Relaxed structures from a DFT study of interstitial H near the interface of Si3N4 on the polar faces of Al0.25Ga0.75N

They can include metastable forms and reference structures, such as a clean host or a free molecule. Learned potentials proposed many of the starting structures, and made any amorphous part.

A periodic cell (Al40Ga110H43N292Si100, charge +1), relaxed in HSE06:
585
Lattice="11.0371 11.4701 0 -11.9201 11.4701 0 -0.3003 -0.2072 23.7841" pbc="T T T"
H -4.186 10.309 0.018
H 7.301 10.338 0.019
N 0.037 6.63 0.533
N -1.722 12.669 0.469
N 9.756 12.67 0.478
N -0.403 18.099 0.53
N -2.305 4.407 0.679
N -2.748 15.874 0.668
N 0.749 3.52 0.837
N 2.122 8.898 0.842
N -0.916 9.679 0.824
N -7.176 11.075 0.77
N 4.307 11.076 0.77
N -4.93 13.447 0.797
N 6.551 13.45 0.809
N -8.091 14.183 0.83
N 3.391 14.183 0.83
N 0.311 14.988 0.829
N -5.836 16.494 0.757
N 5.648 16.496 0.764
N 1.68 20.371 0.844
N -1.359 21.15 0.832
N -3.175 7.371 0.918
N -6.236 8.041 0.915
N 5.239 8.041 0.907
N -3.618 18.841 0.916
N 3.096 5.804 0.963
N -4.009 10.418 1.004
N 7.472 10.425 1.008
N -10.287 11.885 0.969
N 1.197 11.883 0.955
N 2.66 17.273 0.961
Ga -3.177 13.962 1.234
Ga 8.303 13.967 1.244
Ga -1.34 7.856 1.33
Al -2.228 10.966 1.313
Al 9.252 10.97 1.322
Al -0.036 13.144 1.349
Ga -1.782 19.324 1.325
Al 0.403 1.679 1.359
Ga -0.527 4.872 1.392
Ga -3.646 5.572 1.44
Al 4.761 6.267 1.446
Ga 1.785 7.05 1.371
Al 0.838 10.187 1.419
Ga -5.383 11.741 1.417
Ga 6.095 11.744 1.425
Ga -8.558 12.362 1.434
Ga 2.922 12.362 1.432
Ga -6.235 14.658 1.387
Ga 5.245 14.661 1.395
Ga -0.97 16.334 1.378
Ga -4.091 17.036 1.424
Ga 1.35 18.52 1.361
Al 0.395 21.657 1.425
Ga 2.576 4.092 1.454
Ga -4.491 8.629 1.543
Ga 6.981 8.635 1.528
Ga -7.578 9.328 1.494
Ga 3.898 9.329 1.491
Ga 2.137 15.561 1.451
Al 4.324 17.737 1.451
N -2.252 10.932 3.231
N 9.229 10.932 3.244
N -3.129 13.977 3.245
N 0.355 1.753 3.28
N -0.515 4.845 3.307
N -1.378 7.838 3.291
N 0.86 10.072 3.327
N -0.084 13.219 3.266
N 8.352 13.981 3.259
N -6.264 14.784 3.348
N -0.958 16.301 3.291
N -4.102 17.001 3.347
N -1.822 19.3 3.293
N 0.414 21.541 3.337
N 2.572 4.051 3.403
N -3.653 5.545 3.365
N 4.824 6.327 3.368
N 1.73 7.111 3.369
N 6.94 8.617 3.438
N -7.584 9.318 3.422
N 3.895 9.321 3.418
N -5.395 11.67 3.367
N 6.088 11.671 3.376
N -8.43 12.42 3.385
N 3.054 12.422 3.381
N 5.22 14.789 3.357
N 2.134 15.521 3.4
N 4.387 17.797 3.373
N 1.298 18.582 3.361
N -4.531 8.61 3.452
Ga -2.276 4.286 3.947
Al 3.038 5.827 3.911
Ga -0.933 9.644 3.926
Ga -10.236 11.914 3.914
Ga 1.246 11.911 3.909
Ga -1.822 12.706 3.934
Ga 9.656 12.709 3.946
Ga -4.924 13.478 3.916
Ga 6.555 13.481 3.924
Ga -2.72 15.747 3.934
Al 2.604 17.295 3.91
Ga -3.615 18.796 3.934
Ga -1.377 21.108 3.925
Ga 0.801 3.521 3.962
Ga -0.035 6.607 3.989
Ga -3.148 7.34 3.974
Al -6.263 8.076 4.012
Al 5.21 8.076 4.006
Al 2.137 8.851 3.993
Ga -4.025 10.431 3.964
Ga 7.454 10.43 3.969
Ga -7.133 11.139 4.03
Ga 4.345 11.14 4.033
Ga -8.02 14.222 3.98
Ga 3.462 14.222 3.983
Ga 0.363 14.98 3.953
Al -5.84 16.517 3.96
Al 5.648 16.523 3.971
Ga -0.462 18.055 3.953
Al 1.697 20.321 3.995
N 2.996 5.84 5.843
N -5.827 16.5 5.846
N 2.56 17.309 5.843
N -1.38 1.212 5.91
N 0.773 3.54 5.922
N -2.226 4.296 5.9
N -0.032 6.556 5.941
N -3.144 7.358 5.912
N -6.289 8.127 5.894
N 5.19 8.125 5.889
N 2.165 8.849 5.896
N -9.322 8.851 5.906
N -0.942 9.647 5.879
N 7.436 10.447 5.934
N -4.055 10.451 5.917
N -10.232 11.919 5.901
N 1.258 11.923 5.886
N -1.821 12.69 5.888
N -4.934 13.423 5.893
N 6.547 13.422 5.902
N -8.031 14.216 5.923
N 3.456 14.216 5.927
N 0.339 14.998 5.91
N -2.669 15.76 5.888
N 5.667 16.51 5.859
N -0.454 17.989 5.901
N -3.625 18.8 5.866
N -1.392 21.079 5.899
N -7.11 11.124 5.984
N 4.375 11.126 5.987
Ga -1.83 19.251 6.384
Ga -2.72 2.499 6.502
Ga 2.569 4.051 6.516
Al -0.496 4.801 6.521
Ga -3.606 5.558 6.493
Ga -6.703 6.317 6.51
Ga 4.77 6.314 6.506
Al 1.721 7.092 6.486
Ga -1.366 7.871 6.53
Ga -4.502 8.642 6.5
Ga 6.971 8.635 6.491
Al -7.584 9.362 6.522
Al 3.893 9.362 6.519
Ga -10.659 10.135 6.545
Ga 0.832 10.142 6.543
Ga -2.266 10.91 6.538
Ga 9.224 10.899 6.548
Al -5.369 11.678 6.525
Al 6.112 11.678 6.533
Ga -8.461 12.431 6.548
Ga -0.053 13.195 6.549
Ga -3.158 13.956 6.502
Ga -6.256 14.718 6.522
Ga 5.227 14.726 6.528
Ga 2.129 15.516 6.512
Al -0.934 16.244 6.505
Ga -4.063 17 6.474
Al 1.283 18.556 6.477
Ga 0.387 1.738 6.555
Ga 3.014 12.43 6.559
N -1.907 19.144 8.328
N -2.736 2.522 8.448
N -0.489 4.792 8.419
N -3.656 5.56 8.43
N 1.726 7.096 8.377
N -4.535 8.628 8.446
N 6.947 8.626 8.444
N -7.562 9.331 8.416
N 3.922 9.33 8.41
N -5.376 11.683 8.431
N 6.113 11.679 8.443
N -3.16 13.962 8.446
N -0.927 16.245 8.406
N -4.119 16.979 8.414
N 1.28 18.578 8.374
H -1.846 20.146 8.44
N 0.42 1.705 8.538
N 2.614 4.01 8.48
N -6.655 6.317 8.472
N 4.827 6.314 8.469
N -1.374 7.911 8.472
N -10.61 10.228 8.547
N 0.847 10.189 8.517
N -2.265 10.91 8.491
N 9.239 10.919 8.53
N -8.463 12.487 8.514
N 2.987 12.47 8.523
N -0.021 13.163 8.522
N -6.288 14.746 8.482
N 5.188 14.755 8.489
N 2.168 15.48 8.476
Ga -2.284 4.331 9.029
Al -5.374 5.035 9.05
Ga -0.038 6.608 9.024
Ga -3.166 7.364 9.014
Al -6.254 8.089 9.027
Al 5.213 8.09 9.024
Ga -2.723 15.764 9.018
Al -5.83 16.486 9.046
Ga -0.453 18.031 9.016
Ga -3.695 18.761 9.009
Ga -1.412 1.312 9.112
Ga 0.848 3.534 9.134
Ga 3.02 5.82 9.088
Ga -9.314 8.856 9.13
Ga 2.153 8.857 9.107
Ga -4.047 10.407 9.083
Ga 7.431 10.402 9.112
Ga -7.151 11.133 9.063
Ga 4.313 11.132 9.062
Ga -1.829 12.699 9.104
Ga -4.936 13.465 9.086
Ga 6.529 13.472 9.094
Al -8.01 14.241 9.099
Al 3.455 14.229 9.099
Ga 0.405 14.973 9.124
Ga 2.584 17.283 9.086
Ga -0.917 9.692 9.188
Al 1.279 11.919 9.163
Al -10.136 11.988 9.164
Ga -1.206 21.671 9.49
N -5.353 5.003 10.944
N -0.017 6.644 10.947
N -3.136 7.384 10.922
N -6.266 8.087 10.914
N 5.214 8.087 10.912
N -2.723 15.789 10.943
N -5.79 16.474 10.941
N -0.464 18.133 10.931
N -3.573 18.86 10.906
N -2.284 4.32 10.952
N 2.966 5.845 11.035
N -4.047 10.414 11.047
N 4.266 11.047 11.004
N -7.209 11.052 11.003
N -1.85 12.767 11.046
N -8.013 14.242 10.999
N 3.459 14.239 10.999
N 2.518 17.32 11.033
N -1.415 1.303 11.058
N 0.821 3.502 11.13
N -9.3 8.82 11.092
N 2.178 8.808 11.074
N 7.437 10.416 11.07
N -10.233 11.927 11.082
N 1.246 11.924 11.086
N -4.879 13.455 11.058
N 6.595 13.454 11.063
N 0.377 14.974 11.12
N -0.92 9.756 11.208
N -1.35 21.286 11.334
Ga -0.512 4.873 11.53
Ga -0.953 16.341 11.521
Al -2.702 2.596 11.583
Ga -3.621 5.627 11.584
Ga -6.697 6.275 11.558
Ga 4.783 6.273 11.558
Ga -1.381 7.903 11.603
Ga -4.493 8.598 11.565
Ga 6.979 8.596 11.569
Al -7.539 9.269 11.607
Al 3.925 9.264 11.601
Ga -5.448 11.643 11.595
Ga 6.014 11.644 11.598
Al -0.087 13.181 11.642
Al -3.13 14.051 11.572
Ga -6.245 14.702 11.632
Ga 5.222 14.704 11.631
Ga -4.057 17.089 11.581
Ga -1.826 19.377 11.598
Al 0.355 1.72 11.652
Al 1.668 7.075 11.676
Ga -8.431 12.449 11.705
Ga 3.031 12.44 11.702
Al 1.228 18.55 11.678
Ga 2.607 4.065 11.785
Ga -2.345 11.029 11.754
Ga 2.161 15.532 11.781
Ga 0.943 10.119 11.867
Ga 9.084 11.078 11.859
Ga -10.476 10.141 11.952
H 0.236 1.483 13.225
H -0.201 12.985 13.22
H -8.256 12.58 13.285
H 3.273 12.596 13.285
N -2.538 2.951 13.387
N 6.975 8.272 13.449
N -5.823 11.506 13.428
N 5.659 11.508 13.431
N -2.972 14.419 13.377
N -1.12 16.677 13.445
N -0.683 5.201 13.455
N -3.403 5.771 13.497
N -6.471 6.107 13.454
N 5.012 6.102 13.454
N 1.387 7.158 13.547
N -1.492 7.814 13.495
N -4.502 8.279 13.451
N -3.838 17.24 13.49
N 0.943 18.642 13.545
N -1.936 19.287 13.485
N -7.421 8.691 13.557
N 4.055 8.688 13.552
N 2.95 4.282 13.659
N -6.347 14.611 13.735
N 5.128 14.615 13.731
N 2.506 15.756 13.656
N -9.887 9.844 13.841
N 1.572 9.835 13.813
N -2.897 11.477 13.805
N 8.58 11.484 13.833
H -0.019 4.536 13.879
Si -2.326 4.572 13.932
H 4.259 9.619 13.946
H -5.377 14.868 13.947
H 6.098 14.87 13.946
Si -2.763 16.037 13.925
H -0.455 16.011 13.87
Si -3.086 7.414 14.009
Si -5.99 7.615 14.044
Si 5.483 7.613 14.043
H -7.215 9.622 13.953
Si -3.53 18.881 14.008
Si -0.218 6.843 14.117
Si -0.662 18.316 14.114
Si -7.371 16.124 14.219
Si 4.106 16.128 14.217
H 0.452 2.648 14.313
Si 2.378 8.348 14.314
H 0.012 14.124 14.302
Si 1.948 19.814 14.325
H -2.158 10.985 14.358
H 9.319 10.997 14.396
Si -4.519 11.197 14.49
Si 6.948 11.209 14.505
Si -6.294 12.832 14.469
Si 5.16 12.834 14.461
Si -3.07 13.2 14.564
Si 8.394 13.22 14.588
N 0.555 3.394 15.008
N 0.114 14.869 15.001
Si 2.174 3.912 15.127
Si -10.577 10.614 15.132
Si 0.898 10.607 15.11
Si 1.733 15.381 15.123
N -4.646 12.865 15.154
N 6.817 12.873 15.162
N -10.391 12.284 15.388
N 1.086 12.279 15.378
N -0.805 10.656 15.53
N -1.245 22.131 15.537
N -2.275 4.317 15.598
N -2.711 15.792 15.591
N -3.019 7.858 15.714
N -8.549 14.222 15.707
N 2.929 14.219 15.703
N -3.46 19.331 15.711
N -1.375 1.846 15.773
N -5.793 7.66 15.754
N 5.685 7.661 15.752
N -4.892 10.185 15.787
N 6.584 10.186 15.791
N -7.255 11.955 15.771
N 4.217 11.95 15.771
N -1.813 13.314 15.762
N -0.391 6.791 15.867
N -7.222 16.314 15.949
N 4.255 16.313 15.947
N -0.834 18.265 15.863
Si -0.858 3.467 16.029
N -8.673 8.05 16.01
N 2.805 8.051 16.004
Si -1.299 14.934 16.022
Si -0.094 0.818 16.147
Si -0.536 12.281 16.136
Si -8.89 12.662 16.147
Si 2.581 12.658 16.143
H -2.448 5.101 16.211
H -2.878 16.578 16.202
N 1.5 16.731 16.25
N 1.942 5.26 16.253
Si -4.447 8.595 16.292
Si 7.03 8.595 16.292
Si 4.368 7.936 16.747
N 1.281 10.024 16.746
Si -2.12 19.057 16.749
Si -1.677 7.585 16.75
Si -7.106 7.936 16.75
N -10.199 10.024 16.758
Si -6.209 10.874 16.779
Si 5.263 10.874 16.783
Si -7.388 14.825 16.846
Si 4.088 14.822 16.843
H -5.503 13.54 16.934
H 5.97 13.536 16.932
Si 0.487 5.757 17.008
Si 0.045 17.226 17.005
Si 3.434 5.403 17.057
Si -0.369 10.202 17.149
Si 2.992 16.872 17.056
Si -0.813 21.675 17.159
Si 2.505 9.165 17.447
N -7.24 9.584 17.375
N 4.237 9.582 17.377
N -0.411 4.22 17.47
Si -8.971 9.165 17.453
N -0.854 15.69 17.464
N -6.234 13.84 17.583
N 5.241 13.838 17.582
H -4.67 6.056 17.697
H -5.112 17.526 17.694
N -1.183 8.918 17.788
N -9.328 12.835 17.79
N 2.145 12.835 17.786
N -1.629 20.39 17.79
N -0.147 0.32 17.866
N -2.079 6.434 17.944
N -0.588 11.787 17.858
N -2.521 17.904 17.94
N 4.048 6.711 17.952
N -4.403 8.775 18.006
N 7.077 8.775 18.005
N -5.081 11.598 18.033
N 6.396 11.598 18.034
N 3.607 18.18 17.952
N 3.491 4.015 18.062
N 3.049 15.484 18.059
H -9.88 12.096 18.195
H 1.586 12.1 18.188
N 0.6 6.753 18.44
N 0.158 18.224 18.436
H -3.181 13.619 18.535
H 8.29 13.623 18.554
Si -3.992 17.467 18.649
Si -3.55 5.998 18.652
Si -4.115 10.367 18.732
Si 7.362 10.368 18.732
Si -9.248 14.209 18.799
Si 2.231 14.207 18.797
Si -1.418 3.897 18.909
Si -1.859 15.366 18.904
N -1.829 2.216 18.981
Si -6.022 12.757 19.012
Si 5.455 12.758 19.013
N -2.269 13.685 18.975
N -3.124 4.436 19.202
Si -0.913 6.519 19.229
N -9.371 8.849 19.186
N 2.107 8.849 19.184
N -3.566 15.904 19.197
Si -1.354 17.988 19.226
Si -1.119 0.69 19.281
Si -1.557 12.159 19.274
N -2.505 10.678 19.351
N 8.972 10.678 19.354
Si -1.374 9.302 19.488
Si -1.818 20.772 19.491
Si -4.98 8.13 19.569
Si 6.498 8.129 19.568
Si 4.269 6.284 19.672
Si 3.829 17.754 19.673
N 1.301 3.035 19.828
Si 1.6 7.27 19.788
N -6.943 11.409 19.811
N 4.537 11.408 19.811
N 0.86 14.505 19.825
Si 1.158 18.739 19.786
N -0.547 4.985 19.934
N -0.988 16.454 19.929
N -8.104 13.767 19.977
N 3.378 13.766 19.974
N -6.5 16.38 20.028
N 4.979 16.381 20.029
N 2.56 5.866 20.127
N -3.984 6.866 20.101
N -6.587 7.931 20.12
N 4.892 7.93 20.12
N 2.118 17.335 20.124
N -4.425 18.335 20.098
N -1.586 7.779 20.171
N -4.842 9.758 20.17
N 6.637 9.757 20.17
N -5.524 13.959 20.226
N 5.956 13.96 20.227
N -2.028 19.248 20.169
Si -4.376 4.061 20.296
Si -4.818 15.53 20.291
N -0.028 9.893 20.437
Si -9.763 10.066 20.425
Si 1.717 10.067 20.422
N -9.784 11.793 20.358
N 1.697 11.793 20.356
N -0.471 21.363 20.437
Si 1.125 4.663 20.47
Si 0.684 16.132 20.466
Si -7.027 14.841 20.612
Si 4.452 14.842 20.613
Si -6.697 9.744 20.652
Si 4.781 9.744 20.652
Si -8.151 12.205 20.654
Si 3.329 12.205 20.653
Si 1.126 1.603 20.906
Si 0.686 13.072 20.903
N -0.491 0.937 21.001
H -0.385 10.705 20.953
N -0.931 12.407 20.995
H -0.827 22.176 20.953
Si -2.79 7.377 21.32
H 0.146 8.224 21.35
Si -3.232 18.845 21.318
H -0.296 19.693 21.347
N 0.692 7.364 21.4
N 0.251 18.834 21.397
N -8.341 9.892 21.519
N 3.139 9.892 21.518
Si -4.219 10.093 21.768
Si 7.26 10.09 21.768
N -4.134 4.327 22.035
N -3.547 11.747 22.017
N 7.932 11.744 22.023
N -4.576 15.796 22.03
N 0.77 4.829 22.184
N -1.938 6.03 22.213
N -3.283 8.744 22.178
N 8.196 8.74 22.178
N 0.33 16.299 22.18
N -2.378 17.499 22.21
N 5.53 10.149 22.255
N -5.95 10.151 22.254
H -4.353 12.299 22.327
H 7.125 12.296 22.329
N -7.856 12.412 22.331
N 3.625 12.412 22.331
N -7.418 15.115 22.266
N 4.064 15.115 22.268
Si -1.669 1.254 22.378
N 1.663 2.296 22.397
N -1.374 3.033 22.385
H -6.02 6.141 22.396
H 5.46 6.142 22.39
Si -2.109 12.723 22.371
N 1.226 13.766 22.392
N -1.813 14.503 22.377
Si -0.172 6.239 22.492
Si -0.613 17.708 22.487
Si -2.524 4.406 22.689
Si -2.965 15.873 22.68
Si -7.43 10.829 22.803
Si 4.051 10.829 22.803
Si -6.162 16.221 22.786
Si 5.318 16.221 22.792
Si 0.365 3.349 22.896
Si -8.503 13.883 22.893
Si 2.979 13.882 22.893
Si -0.074 14.817 22.889
H 1.89 8.679 23.606
H -1.264 9.453 23.586
H 1.449 20.161 23.609
H -1.706 20.929 23.593
H -3.529 7.327 23.693
H -6.506 7.886 23.68
H 4.964 7.885 23.671
H -3.969 18.8 23.69
